Relaxed structures: amorphous SiO2/HfO2 with an oxide layer of 50% Ti and 50% Y

Each slab has the added oxide between SiO2 below and HfO2 above. Learned potentials melted, quenched and relaxed it. DFT then relaxed only its middle, for up to 12 steps.

A slab (Hf24O110Si24Ti4Y4), relaxed in r2SCAN:
166
Lattice="10.5 0 0 0 10.5 0 0 0 29" pbc="T T F"
O 8.124 0.929 5.25
O 7.974 6.078 5.394
O 0.269 1.223 5.522
O 9.106 3.44 5.45
O 7.489 8.835 5.467
O 5.513 0.102 5.563
Si 9.298 1.867 5.888
Si 7.098 10.354 5.911
O 2.879 0.58 6.062
Si 7.268 7.373 6.147
O 4.642 2.486 6.154
Si 8.251 4.642 6.172
O 5.643 7.14 6.187
O 1.047 9.253 6.326
Si 1.318 0.357 6.442
Si 4.408 0.924 6.446
O 6.774 4.021 6.372
O 4.247 4.987 6.409
O 2.831 7.26 6.506
Si 5.257 3.793 6.841
Si 4.265 6.544 6.829
Si 1.547 7.996 7.232
O 7.22 0.104 7.523
O 9.171 1.807 7.508
O 0.276 7.023 7.515
O 9.016 5.047 7.561
O 8.074 7.434 7.581
O 4.71 0.629 8.036
O 1.049 0.831 7.979
Si 9.333 6.546 8.135
O 5.75 8.758 8.34
O 5.366 3.629 8.453
O 4.401 6.579 8.451
O 2.059 8.61 8.64
Si 6.03 10.327 8.577
Si 10.263 1.562 8.66
O 2.837 3.448 9.013
O 0.107 2.94 9.376
Si 4.168 4.002 9.424
Si 5.052 7.728 9.385
O 9.591 6.546 9.738
O 9.659 0.574 9.838
O 6.252 0.295 10.085
Si 2.354 8.698 10.22
O 6.099 6.971 10.361
O 3.952 8.349 10.364
O 4.665 4.732 10.747
O 0.929 4.97 10.804
O 1.434 7.521 10.843
Si 0.247 3.514 10.87
Si 0.243 6.426 10.916
O 2.169 10.075 10.983
O 6.647 2.781 11.08
O 8.509 8.912 11.09
Si 9.123 10.382 11.189
Si 6.525 1.187 11.383
O 9.186 3.732 11.38
Si 5.667 5.825 11.393
O 7.983 0.821 11.943
O 0.991 2.559 11.91
Si 7.701 3.722 11.9
O 7.048 5.207 11.948
O 5.305 0.947 12.445
O 10.139 6.584 12.406
O 10.205 10.193 12.436
Y 1.61 0.735 12.618
O 4.825 6.391 12.646
Y 9.127 8.301 13.024
O 7.625 3.269 13.474
Si 4.8 0.804 13.967
Si 4.298 5.99 14.099
O 7.351 9.129 14.137
O 3.556 1.895 14.211
O 4.046 9.851 14.154
O 4.121 4.398 14.27
O 2.952 6.826 14.492
O 0.925 0.739 14.853
O 6.048 1.137 14.971
O 5.319 6.75 15.137
O 9.351 6.884 15.081
Ti 7.528 2.894 15.183
Si 3.405 3.241 15.152
Ti 3.97 8.41 15.336
O 8.55 1.314 15.403
Y 0.821 6.491 15.55
Ti 7.304 10.163 15.472
O 1.98 3.919 15.616
Y 7.451 6.108 15.715
O 6.184 4.056 15.789
O 8.802 4.072 15.857
O 2.241 8.668 15.946
Ti 10.24 0.75 16.025
O 9.197 9.571 16.013
O 5.62 9.183 16.055
O 3.916 2.798 16.688
O 0.161 2.341 17.39
O 0.444 5.068 17.527
O 7.395 2.565 17.611
O 0.374 7.694 17.582
O 3.957 7.741 17.603
O 7.428 7.721 17.568
Hf 2.122 3.798 17.687
Hf 5.616 3.808 17.72
O 3.823 5.003 17.733
O 0.453 10.291 17.691
O 7.342 10.283 17.717
O 7.373 5.127 17.751
O 3.842 10.24 17.799
Hf 9.114 3.723 17.863
Hf 2.164 8.933 17.951
Hf 9.149 8.919 17.953
Hf 5.622 8.981 18.046
O 2.207 2.238 19
O 5.427 2.243 19.065
Hf 0.358 1.147 19.198
Hf 7.339 1.188 19.161
Hf 0.4 6.327 19.203
Hf 3.906 6.353 19.209
Hf 3.833 1.034 19.26
Hf 7.394 6.414 19.266
O 9.123 2.252 19.416
O 2.15 7.483 19.404
O 5.655 7.503 19.484
O 9.159 7.481 19.466
O 2.059 4.931 19.605
O 9.197 4.949 19.597
O 5.628 4.957 19.614
O 9.155 10.227 19.593
O 2.067 10.25 19.692
O 5.644 10.278 19.695
O 0.373 0.856 21.318
O 3.873 0.863 21.315
O 7.373 0.864 21.317
O 0.377 6.106 21.322
O 3.874 6.115 21.32
O 7.373 6.116 21.322
O 0.375 3.58 21.512
O 3.874 3.589 21.515
O 7.377 3.59 21.51
O 0.374 8.83 21.503
O 3.875 8.837 21.517
O 7.373 8.837 21.515
Hf 2.124 4.702 21.805
Hf 5.625 4.706 21.8
Hf 9.128 4.704 21.804
Hf 2.123 9.951 21.796
Hf 5.623 9.954 21.802
Hf 9.125 9.953 21.798
Hf 0.373 2.113 22.903
Hf 3.873 2.116 22.901
Hf 7.374 2.12 22.899
Hf 0.374 7.368 22.901
Hf 3.873 7.366 22.906
Hf 7.373 7.369 22.907
O 2.122 0.821 23.268
O 5.621 0.826 23.272
O 9.123 0.823 23.27
O 2.122 3.263 23.333
O 5.626 3.266 23.325
O 9.124 3.265 23.33
O 2.127 6.073 23.276
O 5.622 6.075 23.274
O 9.124 6.075 23.275
O 2.119 8.515 23.328
O 5.624 8.517 23.334
O 9.128 8.517 23.326

A slab (Hf24O110Si24Ti4Y4), relaxed in r2SCAN:
166
Lattice="10.5 0 0 0 10.5 0 0 0 29" pbc="T T F"
O 4.651 5.591 5.222
O 7.371 4.934 5.25
O 6.246 7.569 5.437
O 1.428 1.684 5.497
O 9.384 2.866 5.492
O 2.756 3.813 5.458
Si 6.162 5.963 5.739
O 9.777 0.232 5.762
O 4.251 1.66 5.924
Si 3.29 5.213 6.041
Si 10.389 1.69 6.066
Si 2.782 2.344 6.146
O 6.855 2.518 6.102
Si 8.045 3.649 6.078
O 2.093 6.323 6.053
O 6.211 10.37 6.063
O 8.3 8.687 6.21
O 0.492 8.458 6.4
Si 6.706 8.83 6.383
Si 5.757 1.38 6.537
Si 9.676 9.382 6.646
Si 1.117 7.121 7.092
O 6.214 5.723 7.345
O 8.59 4.231 7.518
O 3.717 4.89 7.571
O 10.267 6.33 7.578
O 10.495 1.789 7.697
O 2.528 2.356 7.765
O 6.161 8.542 7.88
O 5.701 1.542 8.15
O 9.468 9.701 8.216
Si 9.78 4.975 8.344
O 0.676 4.146 8.382
Si 5.046 5.304 8.377
O 2.06 7.514 8.363
Si 1.121 2.605 8.539
O 3.845 9.115 9.138
O 5.779 4.047 9.159
Si 5.241 8.294 9.193
O 4.895 6.626 9.303
Si 5.767 2.416 9.494
O 1.304 9.828 9.495
Si 2.366 8.557 9.575
Si 10.18 9.939 9.657
O 9.118 5.346 9.773
O 1.319 2.194 10.059
O 7.01 1.725 10.287
O 9.481 0.758 10.369
O 4.417 2.421 10.41
O 5.942 8.443 10.603
O 9.88 8.717 10.674
O 2.381 7.683 10.919
Si 8.096 0.971 11.271
Si 8.948 5.717 11.349
O 4.199 5.134 11.392
Si 1.559 2.225 11.641
Si 4.248 3.526 11.607
Y 5.881 6.595 11.607
O 8.144 7.177 11.607
O 7.869 9.939 11.844
O 7.656 4.841 11.918
Si 8.856 8.648 11.917
O 2.655 3.391 12.012
O 10.376 5.731 12.02
Y 2.019 5.868 12.028
O 2.183 0.849 12.187
O 0.193 2.732 12.318
O 8.074 1.924 12.583
O 5.46 3.21 12.612
Ti 7.208 3.477 13.168
O 9.588 8.488 13.342
O 4.152 9.893 13.29
Si 2.865 0.338 13.579
O 5.132 7.075 13.629
O 2.246 7.24 13.7
Si 10.486 3.122 13.896
Ti 3.793 8.253 14.064
O 9.047 3.837 14.237
O 1.126 4.272 14.173
O 1.833 9.759 14.28
Hf 0.572 8.141 14.598
O 0.045 1.748 14.72
O 6.612 4.167 14.735
O 2.929 1.415 14.762
Y 5.52 6.057 15.72
O 0.604 6.524 15.745
Ti 1.688 4.998 15.803
O 3.49 5.109 15.78
O 3.942 8.229 15.838
Hf 1.296 0.819 15.944
Ti 8.245 4.417 15.944
O 7.683 6.041 15.989
O 0.301 9.371 16.152
O 1.588 3.137 16.504
O 7.446 3.144 17.021
O 2.58 0.008 17.47
O 9.484 4.555 17.599
O 5.634 7.378 17.614
O 0.21 1.268 17.698
Y 3.642 3.679 17.655
O 5.631 4.74 17.743
O 8.918 7.353 17.787
Hf 3.821 8.796 17.841
O 5.649 9.915 17.833
O 1.822 5.103 17.859
O 8.808 9.854 17.905
O 1.968 7.939 18.017
Hf 10.494 8.569 18.017
Hf 0.536 3.326 18.331
Hf 7.269 8.526 18.267
Si 6.694 3.312 18.444
O 5.247 2.441 18.562
O 2.408 2.535 18.974
O 7.446 1.915 19.216
Hf 9.081 5.87 19.234
Hf 1.853 0.722 19.308
Hf 9.126 0.779 19.324
Hf 5.458 6.06 19.318
Hf 5.638 0.648 19.37
Hf 2.07 6.338 19.404
O 3.897 7.402 19.439
O 7.193 4.438 19.629
O 0.158 7.124 19.551
O 3.757 4.85 19.732
O 7.265 7.061 19.654
O 0.267 9.835 19.701
O 3.752 10.191 19.724
O 0.088 2.016 19.914
O 0.224 4.66 19.868
O 7.229 9.876 19.863
O 1.991 0.542 21.458
O 5.486 0.541 21.452
O 8.995 0.544 21.45
O 1.992 5.791 21.455
O 5.489 5.792 21.455
O 8.993 5.795 21.452
O 1.99 3.269 21.648
O 5.487 3.27 21.644
O 8.989 3.272 21.645
O 1.992 8.518 21.646
O 8.992 8.524 21.646
O 5.488 8.52 21.651
Hf 0.239 4.389 21.938
Hf 3.738 4.389 21.94
Hf 7.238 4.389 21.938
Hf 0.243 9.64 21.939
Hf 3.739 9.638 21.944
Hf 7.24 9.637 21.938
Hf 1.989 1.804 23.04
Hf 5.488 1.803 23.034
Hf 8.989 1.802 23.033
Hf 1.99 7.053 23.038
Hf 5.489 7.053 23.039
Hf 8.991 7.056 23.035
O 0.24 0.514 23.41
O 3.741 0.515 23.413
O 7.24 0.514 23.403
O 0.24 5.766 23.406
O 3.739 5.764 23.41
O 7.241 5.764 23.407
O 0.237 2.955 23.464
O 3.739 2.956 23.466
O 7.237 2.953 23.459
O 0.24 8.207 23.464
O 3.738 8.205 23.47
O 7.24 8.205 23.463

A slab (Hf24O110Si24Ti4Y4), relaxed in r2SCAN:
166
Lattice="10.5 0 0 0 10.5 0 0 0 29" pbc="T T F"
O 0.847 8.879 5.109
O 0.932 1.259 5.325
O 0.265 6.257 5.436
O 2.784 7.264 5.452
Si 1.23 7.497 5.879
O 1.045 3.868 6.03
Si 0.783 10.255 5.96
O 8.918 4.305 6.098
O 5.348 8.243 6.061
O 4.71 5.647 6.189
Si 10.377 4.962 6.343
Si 4.135 7.156 6.308
Si 1.398 2.364 6.454
O 9.794 10.191 6.557
O 8.168 1.87 6.68
O 4.761 0.127 6.846
O 2.973 2.084 6.755
O 6.418 3.913 6.876
O 2.071 10.156 6.979
Si 7.937 3.423 7.053
Si 5.804 9.42 7.13
O 7.31 9.97 7.061
Si 8.584 0.428 7.304
Si 3.33 0.616 7.385
Si 5.347 4.935 7.505
O 1.03 7.616 7.509
O 0.608 2.029 7.835
O 10.328 5.417 7.905
O 3.703 7.353 7.867
O 4.253 4.157 8.414
O 5.888 6.121 8.527
O 8.192 3.64 8.627
O 5.713 8.797 8.633
Si 0.256 6.779 8.674
O 9.165 0.664 8.825
Si 4.938 7.411 8.924
O 3.46 0.611 8.992
Si 0.009 1.475 9.229
O 9.536 7.75 9.224
Si 3.913 3.696 9.941
O 1.149 6.434 9.985
O 1.081 0.615 10.052
O 2.615 2.756 10.104
Si 8.77 3.562 10.11
O 10.121 2.727 10.177
Si 2.625 1.12 10.29
O 5.188 2.833 10.411
O 4.629 7.363 10.507
O 8.947 5.097 10.596
Si 9.101 8.143 10.745
O 3.677 4.956 10.954
O 8.61 9.652 11.044
O 6.509 0.783 11.114
O 6.178 5.29 11.051
O 7.719 3.019 11.204
O 7.767 7.291 11.171
Si 7.688 5.703 11.384
Si 6.275 2.338 11.46
Si 4.774 6.008 11.484
O 3.259 0.554 11.618
Si 1.176 6.916 11.578
O 10.246 7.707 11.781
O 2.359 7.92 11.866
Si 7.384 10.22 11.948
Y 4.026 9.138 12.148
O 6.321 9.107 12.381
O 1.206 5.694 12.659
O 5.864 2.616 13.007
O 7.766 5.455 12.978
O 4.841 6.567 12.981
O 7.968 0.437 13.29
Y 6.671 7.551 13.845
O 9.937 4.425 14.322
O 4.354 9.063 14.281
Si 8.417 4.94 14.378
Ti 1.265 5.174 14.425
O 3.107 4.709 14.614
Ti 5.995 2.47 14.813
Si 8.101 0.09 14.886
O 4.185 1.578 15.015
O 7.667 3.605 14.967
O 7.938 8.991 15.09
O 8.226 6.295 15.196
O 9.416 0.74 15.478
O 1.342 6.599 15.459
O 6.781 0.858 15.646
Ti 3.269 3.082 15.65
O 5.139 3.768 15.724
Y 3.991 6.488 15.721
O 1.359 3.54 15.776
O 5.949 7.312 15.867
Hf 3.865 10.06 15.851
Y 9.657 2.797 15.965
O 2.125 0.471 16.367
O 2.948 8.361 16.51
Hf 7.803 7.587 16.758
O 9.718 7.221 17.392
Hf 1.258 7.604 17.384
O 3.042 2.824 17.468
O 9.954 4.592 17.492
O 5.048 9.922 17.492
O 8 2.419 17.596
O 4.787 5.545 17.688
O 2.116 5.822 17.849
O 0.29 2.13 17.865
O 0.468 9.476 17.88
Ti 1.367 0.584 17.983
Hf 6.727 0.679 18.043
O 5.532 2.356 17.969
O 7.839 9.275 17.955
Hf 1.365 3.977 18.058
O 7.481 6.084 18.107
Hf 6.457 4.239 18.16
O 2.844 0.581 19.101
Hf 9.284 5.722 19.059
O 2.672 7.873 19.089
Hf 4.018 2.376 19.294
Hf 9.21 2.415 19.299
Hf 3.724 5.963 19.305
Hf 4.144 9.257 19.297
Hf 9.431 9.444 19.286
O 8.107 0.691 19.509
O 7.999 4.092 19.524
O 2.774 4.047 19.59
O 5.163 7.595 19.749
O 5.366 0.548 19.758
O 0.09 0.584 19.776
O 0.108 4.097 19.777
O 5.301 4.145 19.774
O 10.239 7.56 19.772
O 4.113 2.357 21.408
O 9.36 2.355 21.404
O 4.108 5.849 21.41
O 9.357 5.849 21.411
O 4.111 9.348 21.411
O 9.36 9.346 21.41
O 1.386 2.352 21.604
O 6.637 2.35 21.6
O 6.634 5.849 21.607
O 1.383 5.851 21.613
O 1.385 9.348 21.607
O 6.635 9.349 21.604
Hf 0.274 0.6 21.891
Hf 5.524 0.6 21.893
Hf 0.27 4.1 21.897
Hf 5.52 4.099 21.892
Hf 0.271 7.6 21.9
Hf 5.521 7.598 21.894
Hf 2.858 2.351 22.992
Hf 8.108 2.351 22.988
Hf 2.857 5.849 22.996
Hf 8.106 5.848 22.995
Hf 2.857 9.348 22.995
Hf 8.106 9.348 22.992
O 1.711 0.601 23.418
O 4.151 0.602 23.363
O 6.96 0.602 23.418
O 9.399 0.603 23.358
O 1.708 4.098 23.424
O 4.149 4.099 23.366
O 6.958 4.099 23.418
O 9.399 4.099 23.368
O 1.708 7.602 23.427
O 4.148 7.599 23.365
O 6.958 7.6 23.42
O 9.398 7.6 23.37
